Relaxed crystal structures

PtGaAl (F-43m), relaxed in PBE:
{"group": "F-43m", "cell": {"a": 5.97}, "sites": [["Pt", "4a", 0, 0, 0], ["Ga", "4c", 0.25, 0.25, 0.25], ["Al", "4d", 0.75, 0.75, 0.75]]}

NiGa2 (Fm-3m), relaxed in PBE:
{"group": "Fm-3m", "cell": {"a": 5.705}, "sites": [["Ni", "4a", 0, 0, 0], ["Ga", "8c", 0.25, 0.25, 0.25]]}

Pt3Ga2Al4 (P-3m1), relaxed in r2SCAN:
{"group": "P-3m1", "cell": {"a": 4.175, "c": 10.258}, "sites": [["Pt", "1a", 0, 0, 0], ["Pt", "2d", "1/3", "2/3", 0.6657], ["Ga", "2d", "1/3", "2/3", 0.9151], ["Al", "2d", "1/3", "2/3", 0.4182], ["Al", "2c", 0, 0, 0.2515]]}
